Relaxed structures from a DFT study of TaNCl adsorbed on N-terminated ε-TaN(10-11)

They can include metastable forms and reference structures, such as a clean host or a free molecule. Learned potentials proposed many of the starting structures, and made any amorphous part.

A slab (ClN49Ta49), relaxed in rev-vdW-DF2 with the first 56 atoms held:
99
Lattice="10.7408 0 0 0 10.4199 0 0 0 25" pbc="T T F"
N 3.712 1.023 6
N 9.083 3.628 6
N 3.712 6.233 6
N 9.083 8.838 6
Ta 5.541 0 6.553
Ta 0.17 2.605 6.553
Ta 5.541 5.21 6.553
Ta 0.17 7.815 6.553
Ta 2.224 0 6.961
N 7.594 0.559 6.961
Ta 7.594 2.605 6.961
N 2.224 3.164 6.961
Ta 2.224 5.21 6.961
N 7.594 5.769 6.961
Ta 7.594 7.815 6.961
N 2.224 8.374 6.961
Ta 9.648 0 7.369
Ta 4.277 2.605 7.369
Ta 9.648 5.21 7.369
Ta 4.277 7.815 7.369
N 0.735 1.023 7.922
N 6.106 3.628 7.922
N 0.735 6.233 7.922
N 6.106 8.838 7.922
N 5.292 1.023 8.447
N 10.662 3.628 8.447
N 5.292 6.233 8.447
N 10.662 8.838 8.447
Ta 7.12 0 9
Ta 1.75 2.605 9
Ta 7.12 5.21 9
Ta 1.75 7.815 9
Ta 3.803 0 9.408
N 9.174 0.559 9.408
Ta 9.174 2.605 9.408
N 3.803 3.164 9.408
Ta 3.803 5.21 9.408
N 9.174 5.769 9.408
Ta 9.174 7.815 9.408
N 3.803 8.374 9.408
Ta 0.486 0 9.816
Ta 5.857 2.605 9.816
Ta 0.486 5.21 9.816
Ta 5.857 7.815 9.816
N 2.315 1.023 10.369
N 7.685 3.628 10.369
N 2.315 6.233 10.369
N 7.685 8.838 10.369
N 6.872 1.023 10.894
N 1.501 3.628 10.894
N 6.872 6.233 10.894
N 1.501 8.838 10.894
Ta 8.7 0 11.447
Ta 3.33 2.605 11.447
Ta 8.7 5.21 11.447
Ta 3.33 7.815 11.447
Ta 0.028 2.58 11.85
N 0.009 5.763 11.842
N 5.389 8.374 11.844
N 0.011 0.542 11.862
N 5.384 3.168 11.863
Ta 5.4 5.204 11.866
Ta 0.013 7.807 11.857
Ta 5.387 10.413 11.855
Ta 2.064 0.004 12.265
Ta 7.439 2.608 12.272
Ta 2.06 5.207 12.264
Ta 7.437 7.81 12.278
N 3.901 1.028 12.802
N 9.282 3.611 12.783
N 3.891 6.231 12.793
N 9.262 8.837 12.805
N 8.415 1.004 13.334
N 3.052 3.618 13.347
N 8.438 6.188 13.317
N 3.031 8.831 13.325
Ta 4.978 2.646 13.944
Ta 10.361 5.185 13.901
Ta 4.899 7.868 13.883
Ta 10.35 10.399 13.943
Ta 6.857 0.058 14.279
N 1.628 0.574 14.327
Ta 1.509 2.588 14.27
N 7.028 3.191 14.345
N 1.629 5.766 14.335
Ta 1.506 7.784 14.264
Ta 6.966 5.196 14.385
N 6.965 8.44 14.377
Ta 3.724 0.04 14.606
Ta 9.111 2.619 14.593
Ta 3.704 5.269 14.587
Ta 9.11 7.749 14.676
N 5.373 1.02 15.159
N 0.014 3.578 15.151
N 0.021 8.738 15.166
N 5.328 6.276 15.319
N 8.042 6.441 15.949
Ta 6.535 7.549 16.213
Cl 6.222 8.33 18.375

A slab (ClN49Ta49), relaxed in rev-vdW-DF2 with the first 56 atoms held:
99
Lattice="10.7408 0 0 0 10.4199 0 0 0 25" pbc="T T F"
N 3.712 1.023 6
N 9.083 3.628 6
N 3.712 6.233 6
N 9.083 8.838 6
Ta 5.541 0 6.553
Ta 0.17 2.605 6.553
Ta 5.541 5.21 6.553
Ta 0.17 7.815 6.553
Ta 2.224 0 6.961
N 7.594 0.559 6.961
Ta 7.594 2.605 6.961
N 2.224 3.164 6.961
Ta 2.224 5.21 6.961
N 7.594 5.769 6.961
Ta 7.594 7.815 6.961
N 2.224 8.374 6.961
Ta 9.648 0 7.369
Ta 4.277 2.605 7.369
Ta 9.648 5.21 7.369
Ta 4.277 7.815 7.369
N 0.735 1.023 7.922
N 6.106 3.628 7.922
N 0.735 6.233 7.922
N 6.106 8.838 7.922
N 5.292 1.023 8.447
N 10.662 3.628 8.447
N 5.292 6.233 8.447
N 10.662 8.838 8.447
Ta 7.12 0 9
Ta 1.75 2.605 9
Ta 7.12 5.21 9
Ta 1.75 7.815 9
Ta 3.803 0 9.408
N 9.174 0.559 9.408
Ta 9.174 2.605 9.408
N 3.803 3.164 9.408
Ta 3.803 5.21 9.408
N 9.174 5.769 9.408
Ta 9.174 7.815 9.408
N 3.803 8.374 9.408
Ta 0.486 0 9.816
Ta 5.857 2.605 9.816
Ta 0.486 5.21 9.816
Ta 5.857 7.815 9.816
N 2.315 1.023 10.369
N 7.685 3.628 10.369
N 2.315 6.233 10.369
N 7.685 8.838 10.369
N 6.872 1.023 10.894
N 1.501 3.628 10.894
N 6.872 6.233 10.894
N 1.501 8.838 10.894
Ta 8.7 0 11.447
Ta 3.33 2.605 11.447
Ta 8.7 5.21 11.447
Ta 3.33 7.815 11.447
N 5.376 3.169 11.834
Ta 0.031 7.788 11.85
N 5.391 8.374 11.849
N 0.012 0.556 11.852
Ta 0.009 2.601 11.862
Ta 5.383 5.211 11.859
N 0.02 5.75 11.87
Ta 5.396 10.414 11.861
Ta 7.441 2.58 12.248
Ta 2.085 5.22 12.29
Ta 7.452 7.816 12.264
Ta 2.062 10.417 12.269
N 3.888 1.014 12.787
N 9.253 3.628 12.807
N 3.9 6.249 12.809
N 9.296 8.824 12.787
N 8.451 0.989 13.344
N 8.413 6.2 13.348
N 3.055 8.828 13.345
N 3.025 3.601 13.367
Ta 4.909 2.611 13.859
Ta 10.357 5.197 13.947
Ta 4.996 7.859 13.917
Ta 10.361 10.405 13.929
N 6.936 3.146 14.212
Ta 6.914 -0.001 14.282
N 1.636 0.572 14.338
Ta 1.451 2.582 14.27
Ta 6.873 5.202 14.286
N 1.65 5.799 14.339
Ta 1.512 7.801 14.274
N 7.042 8.421 14.312
Ta 3.74 0.028 14.597
Ta 9.108 7.845 14.597
Ta 9.015 2.595 14.687
Ta 3.79 5.211 14.67
N 5.434 6.286 15.112
N 10.709 3.548 15.166
N 0.015 8.777 15.159
N 5.41 1.025 15.299
N 4.832 3.737 15.685
Ta 6.341 2.578 16.224
Cl 6.668 2.319 18.492

A slab (ClN49Ta49), relaxed in rev-vdW-DF2 with the first 56 atoms held:
99
Lattice="10.7408 0 0 0 10.4199 0 0 0 25" pbc="T T F"
N 3.712 1.023 6
N 9.083 3.628 6
N 3.712 6.233 6
N 9.083 8.838 6
Ta 5.541 0 6.553
Ta 0.17 2.605 6.553
Ta 5.541 5.21 6.553
Ta 0.17 7.815 6.553
Ta 2.224 0 6.961
N 7.594 0.559 6.961
Ta 7.594 2.605 6.961
N 2.224 3.164 6.961
Ta 2.224 5.21 6.961
N 7.594 5.769 6.961
Ta 7.594 7.815 6.961
N 2.224 8.374 6.961
Ta 9.648 0 7.369
Ta 4.277 2.605 7.369
Ta 9.648 5.21 7.369
Ta 4.277 7.815 7.369
N 0.735 1.023 7.922
N 6.106 3.628 7.922
N 0.735 6.233 7.922
N 6.106 8.838 7.922
N 5.292 1.023 8.447
N 10.662 3.628 8.447
N 5.292 6.233 8.447
N 10.662 8.838 8.447
Ta 7.12 0 9
Ta 1.75 2.605 9
Ta 7.12 5.21 9
Ta 1.75 7.815 9
Ta 3.803 0 9.408
N 9.174 0.559 9.408
Ta 9.174 2.605 9.408
N 3.803 3.164 9.408
Ta 3.803 5.21 9.408
N 9.174 5.769 9.408
Ta 9.174 7.815 9.408
N 3.803 8.374 9.408
Ta 0.486 0 9.816
Ta 5.857 2.605 9.816
Ta 0.486 5.21 9.816
Ta 5.857 7.815 9.816
N 2.315 1.023 10.369
N 7.685 3.628 10.369
N 2.315 6.233 10.369
N 7.685 8.838 10.369
N 6.872 1.023 10.894
N 1.501 3.628 10.894
N 6.872 6.233 10.894
N 1.501 8.838 10.894
Ta 8.7 0 11.447
Ta 3.33 2.605 11.447
Ta 8.7 5.21 11.447
Ta 3.33 7.815 11.447
N 5.38 3.165 11.844
Ta 0.031 7.788 11.85
N 5.389 8.374 11.849
N 0.007 0.553 11.853
Ta 0.009 2.596 11.861
Ta 5.388 5.206 11.863
N 0.02 5.748 11.867
Ta 5.393 10.415 11.864
Ta 7.441 2.583 12.271
Ta 2.085 5.224 12.282
Ta 7.452 7.819 12.262
Ta 2.057 10.413 12.265
N 3.877 1.013 12.782
N 9.259 3.617 12.821
N 3.902 6.245 12.81
N 9.294 8.826 12.788
N 8.435 0.989 13.349
N 8.422 6.21 13.33
N 3.052 8.825 13.337
N 3.022 3.604 13.359
Ta 4.885 2.604 13.867
Ta 10.367 5.199 13.945
Ta 4.987 7.855 13.918
Ta 10.35 10.413 13.931
N 1.63 0.557 14.343
Ta 1.467 2.572 14.256
N 6.961 3.182 14.293
Ta 6.879 5.244 14.272
N 1.654 5.802 14.337
Ta 1.507 7.807 14.272
N 7.04 8.413 14.313
Ta 6.894 10.412 14.283
Ta 3.721 0.019 14.593
Ta 9.108 7.838 14.595
Ta 9.055 2.568 14.705
Ta 3.769 5.214 14.674
N 0.019 3.561 15.146
N 5.426 6.28 15.118
N 0.009 8.778 15.166
N 5.381 0.996 15.341
N 4.732 3.698 15.73
Ta 6.292 2.582 16.145
Cl 8.454 2.713 17.291

A slab (ClN49Ta49), relaxed in rev-vdW-DF2 with the first 56 atoms held:
99
Lattice="10.7408 0 0 0 10.4199 0 0 0 25" pbc="T T F"
N 3.712 1.023 6
N 9.083 3.628 6
N 3.712 6.233 6
N 9.083 8.838 6
Ta 5.541 0 6.553
Ta 0.17 2.605 6.553
Ta 5.541 5.21 6.553
Ta 0.17 7.815 6.553
Ta 2.224 0 6.961
N 7.594 0.559 6.961
Ta 7.594 2.605 6.961
N 2.224 3.164 6.961
Ta 2.224 5.21 6.961
N 7.594 5.769 6.961
Ta 7.594 7.815 6.961
N 2.224 8.374 6.961
Ta 9.648 0 7.369
Ta 4.277 2.605 7.369
Ta 9.648 5.21 7.369
Ta 4.277 7.815 7.369
N 0.735 1.023 7.922
N 6.106 3.628 7.922
N 0.735 6.233 7.922
N 6.106 8.838 7.922
N 5.292 1.023 8.447
N 10.662 3.628 8.447
N 5.292 6.233 8.447
N 10.662 8.838 8.447
Ta 7.12 0 9
Ta 1.75 2.605 9
Ta 7.12 5.21 9
Ta 1.75 7.815 9
Ta 3.803 0 9.408
N 9.174 0.559 9.408
Ta 9.174 2.605 9.408
N 3.803 3.164 9.408
Ta 3.803 5.21 9.408
N 9.174 5.769 9.408
Ta 9.174 7.815 9.408
N 3.803 8.374 9.408
Ta 0.486 0 9.816
Ta 5.857 2.605 9.816
Ta 0.486 5.21 9.816
Ta 5.857 7.815 9.816
N 2.315 1.023 10.369
N 7.685 3.628 10.369
N 2.315 6.233 10.369
N 7.685 8.838 10.369
N 6.872 1.023 10.894
N 1.501 3.628 10.894
N 6.872 6.233 10.894
N 1.501 8.838 10.894
Ta 8.7 0 11.447
Ta 3.33 2.605 11.447
Ta 8.7 5.21 11.447
Ta 3.33 7.815 11.447
N 5.38 3.166 11.844
Ta 0.021 7.797 11.847
N 0.008 0.553 11.853
Ta 0.02 2.595 11.86
Ta 5.388 5.204 11.861
N 0.017 5.757 11.863
N 5.383 8.371 11.859
Ta 5.392 10.415 11.868
Ta 7.428 2.603 12.275
Ta 2.073 5.215 12.27
Ta 7.442 7.815 12.259
Ta 2.068 10.414 12.252
N 3.913 1.037 12.811
N 9.274 3.625 12.804
N 3.897 6.237 12.799
N 9.275 8.829 12.786
N 8.403 0.987 13.348
N 8.422 6.218 13.325
N 3.036 8.808 13.345
N 3.026 3.6 13.354
Ta 10.323 0.006 13.921
Ta 4.959 2.638 13.903
Ta 10.36 5.211 13.942
Ta 4.97 7.817 13.929
N 1.596 0.55 14.278
Ta 1.515 2.561 14.316
N 6.988 3.205 14.325
Ta 6.892 5.225 14.266
N 1.628 5.806 14.327
Ta 1.487 7.817 14.268
N 7 8.403 14.308
Ta 6.878 10.399 14.288
Ta 3.622 0.054 14.62
Ta 9.103 2.638 14.607
Ta 9.087 7.85 14.596
Ta 3.675 5.223 14.674
N 5.401 6.194 15.127
N 0.009 3.565 15.175
N 10.736 8.792 15.154
N 5.462 1.015 15.374
N 4.116 3.585 15.788
Ta 4.298 1.915 16.642
Cl 3.938 1.504 18.897
